Relaxed surfaces of Ta3O8 (Pmma)

Miller indices refer to the conventional cell with roughly a = 17.0 Å, b = 3.9 Å, c = 9.1 Å. A slab's termination, or an adsorbate's site, needn't be the most stable one. Unless it was free, the lattice is the bulk crystal's, which may come from another functional.

A (201) slab (64 O and 24 Ta atoms, net moment 7.5 μB), relaxed in r2SCAN:
88
Lattice="3.8857 0 0 0 24.6987 0 0 0 26.8492" pbc="T T F"
O 1.943 3.909 7.239
O 0 5.89 7.404
O 0 1.967 7.61
Ta 0 3.932 7.685
O 1.943 7.841 7.973
O 0 11.413 7.972
O 0 19.857 8.205
O 1.943 0.293 8.404
Ta 0 7.556 8.354
O 0 23.139 8.512
Ta 0 0.365 8.7
O 0 16.205 8.83
O 1.943 18.05 8.999
Ta 0 18.254 9.304
O 1.943 21.368 9.314
Ta 0 21.43 9.445
O 0 4.058 9.48
O 0 9.179 9.559
O 1.943 11.318 9.72
Ta 0 11.377 9.88
O 0 6.73 10.004
O 0 13.249 10.376
O 1.943 15.242 10.381
O 0 0.83 10.478
Ta 0 15.152 10.664
O 0 19.672 10.667
O 0 17.256 11.082
O 1.943 5.017 11.177
O 0 22.303 11.17
Ta 0 4.932 11.265
O 1.943 8.263 11.416
Ta 0 8.374 11.444
O 0 10.399 11.686
O 0 3.324 12.215
O 1.943 1.329 12.309
Ta 0 1.396 12.377
O 0 6.503 12.456
O 1.943 18.565 12.456
O 0 15.145 12.555
Ta 0 18.658 12.552
Ta 0 22.296 13.064
O 1.943 22.376 13.158
O 0 20.418 13.289
O 0 24.332 13.348
O 0 8.684 13.501
O 0 12.599 13.56
O 1.943 10.64 13.691
Ta 0 10.72 13.786
Ta 0 14.359 14.297
O 0 17.871 14.294
O 0 1.814 14.393
O 1.943 14.452 14.393
Ta 0 6.922 14.472
O 1.943 6.989 14.541
O 0 4.994 14.634
O 0 22.617 15.163
O 1.943 0.055 15.434
Ta 0 24.642 15.405
Ta 0 3.385 15.584
O 1.943 3.301 15.672
O 0 10.714 15.68
O 0 15.76 15.767
O 0 13.345 16.182
Ta 0 17.864 16.185
O 0 7.487 16.371
O 1.943 17.774 16.468
O 0 19.767 16.473
O 0 1.587 16.845
Ta 0 21.639 16.969
O 1.943 21.698 17.13
O 0 23.837 17.29
O 0 4.259 17.369
Ta 0 11.586 17.404
O 1.943 11.648 17.536
Ta 0 14.763 17.545
O 1.943 14.967 17.85
O 0 16.811 18.019
Ta 0 7.952 18.15
O 0 9.877 18.337
O 1.943 8.025 18.446
Ta 0 0.762 18.495
O 0 13.159 18.644
O 1.943 0.476 18.876
O 0 21.603 18.877
Ta 0 4.386 19.164
O 0 6.351 19.239
O 0 2.427 19.445
O 1.943 4.409 19.61

A (210) slab (96 O and 36 Ta atoms, net moment 8 μB), relaxed in r2SCAN with the first 54 atoms held:
132
Lattice="9.0303 0 0 0 18.5536 0 0 0 25.4314" pbc="T T F"
O 3.383 8.042 10.675
Ta 5.409 8.004 10.658
Ta 3.622 17.281 10.658
O 5.647 17.318 10.675
O 7.214 8.582 10.925
O 1.816 17.859 10.925
O 1.084 8.698 10.978
O 7.946 17.975 10.978
O 7.457 4.27 11.075
O 1.573 13.546 11.075
Ta 0.528 0.57 11.508
O 4.186 0.57 11.508
Ta 6.244 0.57 11.508
Ta 2.786 9.846 11.508
O 4.844 9.846 11.508
Ta 8.503 9.846 11.508
O 1.573 6.146 11.941
O 7.457 15.423 11.941
O 7.946 1.718 12.037
O 1.084 10.994 12.037
O 1.816 1.834 12.091
O 7.214 11.111 12.091
O 5.647 2.374 12.34
O 3.383 11.651 12.34
Ta 3.622 2.412 12.358
O 5.305 7.181 12.418
Ta 5.409 11.689 12.358
O 3.725 16.458 12.418
Ta 7.353 3.483 12.852
Ta 1.677 12.759 12.852
O 3.014 4.061 13.118
O 6.016 13.338 13.118
O 0 4.394 13.272
O 2.732 9.033 13.272
O 8.584 9.033 13.272
O 0 13.671 13.272
O 0.447 18.309 13.272
O 6.298 18.309 13.272
O 6.016 4.728 13.426
O 3.014 14.004 13.426
Ta 1.677 5.306 13.693
Ta 7.353 14.583 13.693
O 3.725 1.607 14.126
O 5.305 10.884 14.126
O 3.383 6.414 14.204
Ta 5.409 6.376 14.186
Ta 3.622 15.653 14.186
O 5.647 15.691 14.204
O 7.214 6.954 14.453
O 1.084 7.071 14.507
O 1.816 16.231 14.453
O 7.946 16.348 14.507
O 7.457 2.642 14.604
O 1.573 11.919 14.604
O 7.991 2.081 7.38
O 1.04 11.358 7.38
O 4.734 2.709 7.472
O 4.297 11.986 7.472
O 2.243 3.05 7.772
O 7.178 4.505 7.826
O 6.788 12.327 7.772
O 1.853 13.782 7.826
Ta 0.547 2.458 8.35
Ta 6.351 2.713 8.283
O 1.801 8.036 8.296
Ta 8.483 11.734 8.35
Ta 2.679 11.989 8.283
O 7.229 17.312 8.296
Ta 3.615 3.876 8.902
Ta 5.415 13.152 8.902
O 5.214 9.139 9.012
O 3.816 18.415 9.012
O 2.892 5.565 9.196
O 6.138 14.842 9.196
O 0.08 3.874 9.305
O 8.95 13.151 9.305
O 5.476 4.051 9.456
Ta 7.489 5.292 9.496
O 3.554 13.328 9.456
Ta 1.541 14.569 9.496
O 8.928 6.481 9.608
O 6.058 6.593 9.601
O 0.102 15.758 9.608
O 2.973 15.87 9.601
O 0.612 1.186 9.657
O 8.418 10.462 9.657
O 6.343 1.488 9.77
Ta 1.735 7.145 9.766
O 2.687 10.765 9.77
Ta 7.296 16.422 9.766
O 3.322 3.041 10.489
O 5.708 12.318 10.489
Ta 8.529 8.221 14.87
Ta 2.817 8.27 14.898
Ta 0.502 17.498 14.871
Ta 6.213 17.547 14.898
O 4.831 8.171 15.134
O 4.199 17.449 15.133
O 1.658 1.855 15.259
O 7.372 11.133 15.257
O 1.369 4.532 15.524
O 7.66 13.808 15.524
Ta 3.322 0.707 15.684
Ta 5.709 9.983 15.684
O 1.12 9.201 15.783
O 7.911 18.477 15.783
O 5.099 5.43 15.923
O 3.928 14.711 15.924
O 5.613 0.621 15.964
O 3.418 9.899 15.964
O 7.25 8.863 16.132
O 1.782 18.14 16.133
Ta 7.256 1.848 16.23
Ta 1.775 11.125 16.23
Ta 1.592 3.069 16.634
Ta 7.437 12.344 16.634
O 3.317 1.891 17.116
O 5.719 11.161 17.12
O 8.853 2.44 17.173
O 6.077 2.918 17.181
O 2.803 7.149 17.174
O 0.177 11.717 17.172
O 2.954 12.196 17.181
O 6.23 16.425 17.175
Ta 4.724 4.338 17.413
Ta 4.301 13.619 17.414
O 2.82 4.221 17.674
O 6.204 13.496 17.671
O 1.909 7.109 17.98
O 7.12 16.394 17.985
O 5.266 5.237 18.776
O 3.761 14.519 18.779

A (001) slab (64 O and 24 Ta atoms, net moment 7.7 μB), relaxed in r2SCAN:
88
Lattice="3.8857 0 0 0 16.8476 0 0 0 36.5265" pbc="T T F"
O 1.943 4.212 7.395
Ta 0 4.212 7.919
O 0 2.297 8.256
O 0 6.127 8.256
O 0 4.212 9.797
Ta 0 2.072 10.211
O 1.943 2.142 10.176
O 1.943 6.282 10.176
Ta 0 6.352 10.211
O 0 0.229 10.703
O 0 8.195 10.703
O 0 2.756 12.035
O 0 5.668 12.035
O 1.943 9.382 12.094
O 1.943 15.89 12.094
Ta 0 9.27 12.317
Ta 0 16.001 12.317
O 0 11.143 12.601
O 0 14.128 12.601
Ta 0 4.212 13.265
O 1.943 4.212 13.34
O 1.943 12.636 13.829
O 0 0.132 13.879
O 0 8.292 13.879
Ta 0 12.636 13.911
O 0 2.977 14.924
O 0 5.447 14.924
O 0 11.312 15.377
O 0 13.96 15.377
O 1.943 1.078 15.544
O 1.943 7.346 15.544
Ta 0 1.081 15.613
Ta 0 7.343 15.613
Ta 0 4.212 16.626
O 1.943 4.212 16.599
O 0 8.824 16.811
O 0 16.447 16.811
Ta 0 10.71 17.159
Ta 0 14.562 17.159
O 0 2.249 17.273
O 0 6.175 17.273
O 1.943 10.666 17.291
O 1.943 14.606 17.291
O 0 12.636 17.825
O 0 4.212 18.702
O 1.943 2.242 19.236
O 1.943 6.182 19.236
O 0 10.673 19.254
O 0 14.599 19.254
Ta 0 2.286 19.368
Ta 0 6.138 19.368
O 0 0.4 19.716
O 0 8.024 19.716
Ta 0 12.636 19.901
O 1.943 12.636 19.928
Ta 0 9.505 20.914
Ta 0 15.767 20.914
O 1.943 9.502 20.982
O 1.943 15.77 20.982
O 0 2.888 21.15
O 0 5.536 21.15
O 0 11.401 21.603
O 0 13.871 21.603
Ta 0 4.212 22.616
O 0 8.556 22.648
O 0 16.716 22.648
O 1.943 4.212 22.698
O 1.943 12.636 23.186
Ta 0 12.636 23.261
O 0 2.719 23.926
O 0 5.705 23.926
Ta 0 0.846 24.21
Ta 0 7.577 24.21
O 1.943 0.958 24.433
O 1.943 7.466 24.433
O 0 11.18 24.492
O 0 14.092 24.492
O 0 8.653 25.823
O 0 16.619 25.823
Ta 0 10.496 26.316
Ta 0 14.776 26.316
O 1.943 10.566 26.35
O 1.943 14.706 26.35
O 0 12.636 26.729
O 0 10.721 28.27
O 0 14.551 28.27
Ta 0 12.636 28.607
O 1.943 12.636 29.132

A (101) slab (64 O and 24 Ta atoms, net moment 7.6 μB), relaxed in r2SCAN with the first 45 atoms held:
88
Lattice="3.8857 0 0 0 19.1151 0 0 0 31.6927" pbc="T T F"
O 0 15.957 11.867
O 0 0.184 12.136
Ta 0 4.053 12.111
O 1.943 4.111 12.197
O 0 10.159 12.914
O 0 7.432 13.016
Ta 0 11.995 13.392
O 1.943 12.033 13.463
O 0 2.531 13.567
O 1.943 15.789 13.742
Ta 0 15.864 13.82
O 0 4.973 13.916
Ta 0 0.476 14.028
O 1.943 0.517 14.124
O 0 13.871 14.215
O 0 17.704 14.35
Ta 0 6.855 14.842
O 1.943 6.878 14.948
Ta 0 3.504 15.381
O 1.943 3.529 15.428
O 0 11.642 15.409
O 0 1.47 15.793
O 0 8.532 15.846
O 0 15.594 15.899
O 0 5.422 16.284
O 1.943 13.535 16.265
Ta 0 13.56 16.312
O 1.943 10.186 16.745
Ta 0 10.209 16.851
O 0 18.475 17.343
O 0 3.194 17.478
O 1.943 16.547 17.569
Ta 0 16.588 17.665
O 0 12.091 17.777
Ta 0 1.2 17.873
O 1.943 1.275 17.951
O 0 14.533 18.126
O 1.943 5.031 18.23
Ta 0 5.069 18.301
O 0 9.633 18.677
O 0 6.905 18.779
O 1.943 12.953 19.495
Ta 0 13.011 19.582
O 0 16.88 19.557
O 0 1.108 19.826
O 0 7.581 7.486
O 0 11.252 7.919
O 1.943 9.338 8.128
Ta 0 9.398 8.413
O 1.943 5.825 8.595
Ta 0 6.243 8.896
O 0 14.259 9.293
O 1.943 12.321 9.51
Ta 0 12.348 9.64
O 0 17.949 9.627
O 1.943 16.068 9.701
O 1.943 0.781 9.947
O 0 7.826 9.871
Ta 0 16.07 10.034
O 0 10.255 10.181
Ta 0 0.685 10.392
O 0 5.287 10.603
O 0 2.544 10.84
O 1.943 8.668 11.517
O 0 12.578 11.552
Ta 0 8.774 11.698
Ta 0 8.314 20.032
O 0 4.425 20.116
O 1.943 8.376 20.149
O 0 14.502 20.851
O 0 11.717 21.018
Ta 0 16.363 21.302
O 0 6.735 21.475
Ta 0 0.965 21.657
O 1.943 16.268 21.72
O 0 9.142 21.853
O 1.943 0.958 21.982
Ta 0 4.67 22.026
O 0 18.202 22.072
O 1.943 4.697 22.161
O 0 2.762 22.403
Ta 0 10.992 22.788
O 1.943 10.978 23.057
Ta 0 7.613 23.232
O 1.943 7.734 23.57
O 0 5.745 23.733
O 0 12.543 23.899
O 0 9.411 24.295

A (010) slab (96 O and 36 Ta atoms, net moment 8 μB), relaxed in r2SCAN with the first 56 atoms held:
132
Lattice="9.0303 0 0 0 16.8476 0 0 0 26.557" pbc="T T F"
O 7.457 1.033 11.336
O 3.725 2.173 11.336
O 0.447 4.212 11.336
O 6.298 4.212 11.336
O 3.725 6.251 11.336
O 7.457 7.391 11.336
O 1.573 9.457 11.336
O 5.305 10.597 11.336
O 2.732 12.636 11.336
O 8.584 12.636 11.336
O 5.305 14.675 11.336
O 1.573 15.814 11.336
O 0 0 13.278
O 3.014 0.367 13.278
Ta 7.353 1.004 13.278
Ta 3.622 2.183 13.278
O 5.647 2.224 13.278
O 1.816 2.819 13.278
O 7.946 2.948 13.278
Ta 0.528 4.212 13.278
O 4.186 4.212 13.278
Ta 6.244 4.212 13.278
O 7.946 5.476 13.278
O 1.816 5.604 13.278
Ta 3.622 6.241 13.278
O 5.647 6.199 13.278
Ta 7.353 7.42 13.278
O 3.014 8.057 13.278
O 0 8.424 13.278
O 6.016 8.791 13.278
Ta 1.677 9.428 13.278
O 3.383 10.648 13.278
Ta 5.409 10.607 13.278
O 7.214 11.243 13.278
O 1.084 11.371 13.278
Ta 2.786 12.636 13.278
O 4.844 12.636 13.278
Ta 8.503 12.636 13.278
O 1.084 13.9 13.278
O 7.214 14.028 13.278
O 3.383 14.623 13.278
Ta 5.409 14.665 13.278
Ta 1.677 15.844 13.278
O 6.016 16.481 13.278
O 7.457 1.033 15.221
O 3.725 2.173 15.221
O 0.447 4.212 15.221
O 6.298 4.212 15.221
O 3.725 6.251 15.221
O 7.457 7.391 15.221
O 1.573 9.457 15.221
O 5.305 10.597 15.221
O 2.732 12.636 15.221
O 8.584 12.636 15.221
O 5.305 14.675 15.221
O 1.573 15.814 15.221
O 2.007 12.636 6.267
O 2.903 12.636 7.071
O 7.706 0.955 7.455
O 7.706 7.469 7.455
O 1.426 9.411 7.512
O 1.426 15.861 7.512
O 4.918 10.464 7.561
O 4.918 14.807 7.561
O 5.638 2.284 9.145
O 5.638 6.14 9.145
O 7.311 11.295 9.094
O 7.311 13.977 9.094
O 3.156 0.456 9.193
O 1.862 2.877 9.162
O 4.238 4.212 9.216
O 1.862 5.547 9.162
O 3.156 7.968 9.193
O 7.956 3.02 9.256
O 7.956 5.404 9.256
Ta 1.787 9.407 9.273
O 3.422 10.684 9.331
O 1.142 11.434 9.253
O 1.142 13.838 9.253
O 3.422 14.587 9.331
Ta 1.787 15.864 9.273
O 0.086 0.078 9.371
Ta 7.443 0.947 9.363
Ta 7.443 7.477 9.363
O 0.086 8.346 9.371
O 6.131 8.826 9.406
Ta 5.522 10.633 9.387
O 4.864 12.636 9.413
Ta 5.522 14.639 9.387
O 6.131 16.446 9.406
Ta 3.653 2.207 9.539
Ta 0.549 4.212 9.549
Ta 6.288 4.212 9.524
Ta 3.653 6.217 9.539
Ta 2.844 12.636 9.517
Ta 8.593 12.636 9.53
Ta 7.326 1.063 16.987
Ta 7.326 7.361 16.987
Ta 1.563 9.371 17.011
Ta 5.386 10.595 17.008
Ta 2.761 12.636 17.029
Ta 8.471 12.636 17.006
Ta 5.386 14.676 17.008
Ta 1.563 15.901 17.011
O 8.031 2.85 17.127
Ta 0.566 4.212 17.066
Ta 6.273 4.212 17.065
O 8.031 5.574 17.127
O 2.802 0.324 17.224
O 5.747 2.223 17.182
O 5.747 6.201 17.182
O 2.802 8.1 17.224
Ta 3.61 2.219 17.336
Ta 3.61 6.205 17.336
O 4.318 4.212 17.363
O 8.943 8.474 17.44
O 6.012 8.877 17.396
O 3.378 10.7 17.388
O 7.168 11.307 17.396
O 1.063 11.418 17.431
O 4.789 12.636 17.353
O 1.063 13.853 17.431
O 7.168 13.964 17.396
O 3.378 14.572 17.388
O 6.012 16.394 17.396
O 8.943 16.798 17.44
O 1.786 2.869 17.464
O 1.786 5.554 17.464
O 3.942 1.836 19.005
O 3.942 6.588 19.005
O 7.196 4.212 19.083
O 8.503 4.212 19.164

A (211) slab (128 O and 48 Ta atoms, net moment 12 μB), relaxed in r2SCAN with the first 66 atoms held:
176
Lattice="9.8308 0 0 3.0716 18.2976 0 0 0 28.3847" pbc="T T F"
O 9.291 11.239 11.794
O 8.972 6.376 11.882
Ta 10.854 9.812 11.92
O 4.105 11.997 11.989
O 8.427 2.095 12.11
Ta 3.432 7.54 12.083
O 5.188 16.69 12.186
Ta 6.754 15.303 12.33
O 0.774 0.448 12.429
O 7.117 9.615 12.387
O 6.759 4.971 12.549
O 8.295 14.12 12.549
O 6.402 0.328 12.712
O 2.914 9.495 12.669
Ta 9.836 12.937 12.768
O 11.402 11.55 12.912
Ta 10.086 2.403 13.016
O 5.091 7.847 12.988
O 12.485 16.243 13.109
Ta 2.664 0.13 13.178
O 4.546 3.566 13.217
O 7.299 17.001 13.305
O 9.528 4.168 13.503
O 10.037 9.124 13.543
Ta 8.3 5.637 13.551
O 2.116 2.052 13.737
O 2.569 6.85 13.684
Ta 3.432 11.276 13.666
O 11.064 13.993 13.789
Ta 6.274 8.931 14
O 6.082 14.618 14.023
O 7.755 7.518 14.094
O 5.091 10.412 14.075
O 4.228 1.032 14.291
O 9.963 16.436 14.31
O 8.972 12.23 14.362
Ta 8.78 17.917 14.384
O 9.867 6.498 14.648
O 3.99 12.854 14.595
O 9.413 1.7 14.7
Ta 11.622 15.571 14.719
Ta 3.682 2.913 14.833
O 5.017 17.723 14.841
O 2.454 4.382 14.882
O 7.755 9.846 15.08
O 7.437 4.984 15.168
Ta 9.318 8.42 15.206
O 2.569 10.605 15.275
O 6.892 0.703 15.397
Ta 1.897 6.147 15.369
O 3.652 15.297 15.472
Ta 5.218 13.911 15.617
O 5.581 8.222 15.673
O 12.14 17.353 15.716
O 5.223 3.579 15.836
O 6.759 12.728 15.836
O 1.378 8.102 15.955
O 7.937 17.233 15.998
Ta 8.3 11.544 16.054
O 9.867 10.158 16.199
Ta 8.55 1.01 16.302
O 3.555 6.455 16.275
O 10.949 14.85 16.396
O 3.01 2.174 16.503
Ta 4.2 17.035 16.465
O 5.764 15.609 16.591
O 10.048 1.418 7.403
O 7.588 4.229 7.499
O 3.636 9.802 7.804
O 9.465 17.866 7.814
O 7.44 15.97 7.905
O 5.778 7.243 8.012
Ta 8.789 2.771 8.051
O 4.001 2.882 8.114
O 3.051 3.786 8.087
O 11.519 12.687 8.21
O 10.665 8.014 8.436
O 3.486 0.321 8.478
Ta 1.615 0.524 8.495
Ta 6.89 5.791 8.494
O 4.582 12.65 8.545
O 10.062 3.786 8.83
Ta 2.884 11.284 8.857
O 10.1 15.355 8.913
Ta 4.945 8.914 8.952
O 8.92 11.015 9.118
Ta 8.592 16.555 9.091
O 8.406 6.512 9.212
O 7.983 1.93 9.383
O 6.732 9.287 9.51
O 1.93 1.916 9.615
Ta 11.398 14.133 9.557
O 4.071 17.602 9.639
O 5.687 0.252 9.902
O 6.048 5.03 9.876
Ta 10.107 7.311 9.904
O 4.539 10.596 9.925
Ta 4.17 1.568 9.972
Ta 1.845 3.989 9.996
O 1.552 5.797 9.952
O 3.173 12.964 10.054
O 4.086 7.957 10.219
O 1.806 10.526 10.152
O 2.73 15.45 10.381
O 3.646 3.477 10.529
O 6.874 11.897 10.521
Ta 5.088 12.572 10.531
O 9.354 8.997 10.708
O 7.717 16.068 10.738
Ta 7.812 10.27 10.781
O 5.77 2.487 10.874
O 10.463 13.499 10.952
O 11.503 17.887 10.952
Ta 7.209 0.991 11.196
O 5.618 14.263 11.162
O 1.601 7.95 11.323
O 3.47 0.821 11.477
Ta 3.278 16.911 11.502
O 1.103 3.433 11.552
O 3.999 5.758 11.629
Ta 5.206 4.313 11.659
Ta 6.776 4.237 16.726
O 7.984 2.792 16.755
O 1.048 5.117 16.833
O 8.513 7.729 16.908
Ta 1.945 9.937 16.883
O 0.551 0.6 17.062
Ta 4.773 7.559 17.189
O 9.436 12.585 17.223
O 3.551 8.96 17.433
O 4.591 13.348 17.433
O 6.212 6.064 17.51
O 7.337 10.779 17.647
Ta 7.242 16.578 17.604
O 5.701 17.851 17.677
O 8.337 5.073 17.856
Ta 9.966 14.276 17.853
O 8.18 14.95 17.864
O 2.493 11.398 18.004
O 7.897 0.593 18.166
O 3.418 16.322 18.233
O 11.881 13.883 18.33
O 0.6 2.753 18.433
Ta 10.138 4.561 18.389
Ta 7.813 6.983 18.413
Ta 1.876 1.239 18.481
O 5.935 3.521 18.508
O 6.295 8.298 18.482
O 10.515 16.252 18.459
O 10.983 9.246 18.746
O 10.053 6.635 18.77
Ta 3.656 12.715 18.827
O 8.322 17.561 18.875
O 4 6.62 19.002
O 3.577 2.038 19.173
Ta 6.462 10.292 19.294
O 6.134 15.832 19.267
Ta 10.109 17.933 19.433
O 4.954 11.493 19.471
Ta 12.17 15.564 19.527
O 1.921 4.764 19.554
O 10.472 14.198 19.839
O 1.317 0.537 19.949
Ta 5.092 2.759 19.891
Ta 10.368 8.026 19.89
O 8.496 8.229 19.907
O 3.535 14.161 20.175
O 8.931 4.764 20.298
O 7.981 5.668 20.271
Ta 3.194 5.78 20.333
O 6.204 1.307 20.373
O 7.614 10.877 20.479
O 5.589 8.982 20.571
O 11.418 17.046 20.581
O 4.395 4.321 20.886
O 1.934 7.132 20.981

A (211) slab (128 O and 48 Ta atoms, net moment 12 μB), relaxed in r2SCAN with the first 66 atoms held:
176
Lattice="9.8308 0 0 3.0716 18.2976 0 0 0 27.8481" pbc="T T F"
O 9.291 11.239 11.525
O 8.972 6.376 11.613
Ta 10.854 9.812 11.652
O 4.105 11.997 11.72
O 8.427 2.095 11.842
Ta 3.432 7.54 11.814
O 5.188 16.69 11.918
O 7.117 9.615 12.118
Ta 6.754 15.303 12.062
O 0.774 0.448 12.161
O 6.759 4.971 12.281
O 8.295 14.12 12.281
O 6.402 0.328 12.443
O 2.914 9.495 12.401
Ta 9.836 12.937 12.5
O 11.402 11.55 12.644
Ta 10.086 2.403 12.747
O 5.091 7.847 12.72
O 12.485 16.243 12.841
Ta 2.664 0.13 12.91
O 4.546 3.566 12.948
O 7.299 17.001 13.036
O 9.528 4.168 13.235
Ta 8.3 5.637 13.283
O 10.037 9.124 13.275
O 2.569 6.85 13.416
Ta 3.432 11.276 13.398
O 2.116 2.052 13.468
O 11.064 13.993 13.521
Ta 6.274 8.931 13.732
O 7.755 7.518 13.825
O 5.091 10.412 13.806
O 6.082 14.618 13.755
O 4.228 1.032 14.023
O 9.963 16.436 14.042
O 8.972 12.23 14.094
Ta 8.78 17.917 14.116
O 3.99 12.854 14.327
O 9.413 1.7 14.432
O 9.867 6.498 14.38
Ta 11.622 15.571 14.45
Ta 3.682 2.913 14.565
O 2.454 4.382 14.613
O 5.017 17.723 14.573
O 7.755 9.846 14.812
O 7.437 4.984 14.9
Ta 9.318 8.42 14.938
O 2.569 10.605 15.007
O 6.892 0.703 15.128
Ta 1.897 6.147 15.101
O 3.652 15.297 15.204
Ta 5.218 13.911 15.348
O 5.581 8.222 15.405
O 12.14 17.353 15.448
O 5.223 3.579 15.567
O 6.759 12.728 15.567
O 1.378 8.102 15.687
O 7.937 17.233 15.73
Ta 8.3 11.544 15.786
O 9.867 10.158 15.931
Ta 8.55 1.01 16.034
O 3.555 6.455 16.006
O 10.949 14.85 16.128
O 3.01 2.174 16.235
Ta 4.2 17.035 16.197
O 5.764 15.609 16.323
O 10.036 1.448 7.119
O 7.589 4.227 7.206
O 3.571 9.75 7.515
O 7.75 16.34 7.574
O 5.733 7.252 7.729
Ta 8.817 2.82 7.791
O 3.066 3.837 7.841
O 4.012 2.927 7.855
O 3.272 14.659 7.905
O 11.426 12.622 7.953
O 3.463 0.385 8.162
Ta 1.596 0.543 8.217
Ta 6.838 5.766 8.208
O 10.489 7.878 8.254
O 4.457 12.82 8.26
O 10.095 3.845 8.546
Ta 4.941 8.902 8.632
Ta 2.803 11.234 8.567
O 10.257 15.545 8.673
O 8.897 10.983 8.842
O 8.306 6.455 8.992
Ta 8.68 16.604 8.999
O 8.015 1.957 9.117
O 6.701 9.305 9.243
Ta 11.458 14.167 9.226
O 1.925 1.925 9.347
O 4.063 17.614 9.363
O 5.771 0.253 9.459
O 5.973 4.958 9.548
O 4.55 10.701 9.504
Ta 4.159 1.58 9.681
Ta 1.856 4.002 9.748
O 1.567 5.799 9.792
Ta 10.013 7.231 9.788
O 3.091 12.837 9.834
O 1.771 10.457 9.858
O 4.096 8.041 9.965
O 2.796 15.399 10.221
O 3.642 3.45 10.289
O 6.83 11.901 10.28
Ta 5.059 12.595 10.264
O 7.681 15.996 10.428
O 9.329 8.99 10.486
Ta 7.804 10.275 10.511
O 5.768 2.445 10.595
O 10.51 13.55 10.693
O 11.48 17.87 10.661
Ta 7.226 1.006 10.935
O 5.597 14.275 10.898
O 1.604 7.961 11.071
O 3.505 0.76 11.164
Ta 3.284 16.913 11.24
O 1.077 3.408 11.27
O 4.039 5.775 11.345
Ta 5.23 4.315 11.406
Ta 6.753 4.235 16.442
O 7.943 2.775 16.503
O 1.074 5.142 16.578
Ta 1.94 9.934 16.608
O 8.477 7.79 16.684
O 0.547 0.589 16.777
Ta 4.756 7.544 16.913
O 9.457 12.573 16.95
O 3.574 8.978 17.187
O 4.545 13.297 17.155
O 6.215 6.105 17.253
Ta 7.25 16.573 17.337
O 7.373 10.852 17.42
O 5.725 17.858 17.362
O 8.341 5.1 17.559
O 2.427 11.449 17.627
Ta 9.995 14.253 17.584
O 8.224 14.947 17.568
O 7.886 0.509 17.884
O 11.963 14.01 18.014
O 3.452 16.391 17.99
Ta 1.97 1.319 18.06
O 0.585 2.752 18.056
Ta 10.126 4.548 18.1
Ta 7.823 6.97 18.167
O 6.01 3.592 18.3
O 10.504 16.146 18.345
O 6.211 8.297 18.389
O 10.058 6.625 18.501
O 10.991 9.234 18.485
Ta 3.596 12.68 18.623
O 8.353 17.543 18.605
O 3.967 6.593 18.732
Ta 6.375 10.244 18.85
O 3.676 2.095 18.856
O 6.157 15.865 19.006
O 4.797 11.303 19.175
Ta 10.113 17.945 19.216
O 1.888 4.705 19.302
Ta 12.251 15.614 19.281
O 1.493 0.672 19.594
Ta 5.144 2.784 19.64
Ta 10.387 8.007 19.631
O 10.597 14.027 19.588
O 8.519 8.165 19.686
O 11.782 12.188 19.943
O 3.629 14.226 19.895
O 8.916 4.713 20.008
O 7.97 5.623 19.994
O 6.25 1.298 20.119
Ta 3.166 5.73 20.057
O 7.304 10.508 20.274
O 11.483 17.097 20.333
O 4.394 4.323 20.643
O 1.946 7.102 20.729

A (100) slab (32 O and 12 Ta atoms, net moment 3.9 μB), relaxed in r2SCAN with the first 22 atoms held:
44
Lattice="3.8857 0 0 0 9.0303 0 0 0 31.6193" pbc="T T F"
O 1.943 5.305 12.442
O 0 3.383 12.494
Ta 0 5.409 12.452
O 0 7.214 13.089
O 0 1.084 13.217
O 1.943 2.732 14.481
Ta 0 2.786 14.481
O 0 4.844 14.481
Ta 0 8.503 14.481
O 1.943 8.584 14.481
O 0 1.084 15.746
O 0 7.214 15.874
O 0 3.383 16.469
O 1.943 5.305 16.52
Ta 0 5.409 16.51
O 1.943 1.573 17.66
Ta 0 1.677 17.689
O 0 6.016 18.326
O 0 0 18.693
O 0 3.014 19.06
Ta 0 7.353 19.697
O 1.943 7.457 19.726
O 0 3.037 6.643
O 0 5.989 7.934
O 1.943 3.988 8.04
Ta 0 4.072 8.204
O 1.943 7.61 9.032
Ta 0 7.337 9.319
O 0 3.003 9.802
O 0 0.026 10.268
O 0 6.019 10.589
Ta 0 1.719 11.239
O 1.943 1.626 11.309
O 1.943 3.653 20.879
O 0 5.673 20.894
Ta 0 3.504 20.994
O 0 8.049 21.635
O 0 1.791 21.801
Ta 0 6.126 22.796
O 0 4.262 22.929
Ta 0 0.26 23.02
O 1.943 6.219 23.027
O 1.943 0.542 23.4
O 0 7.685 24.105
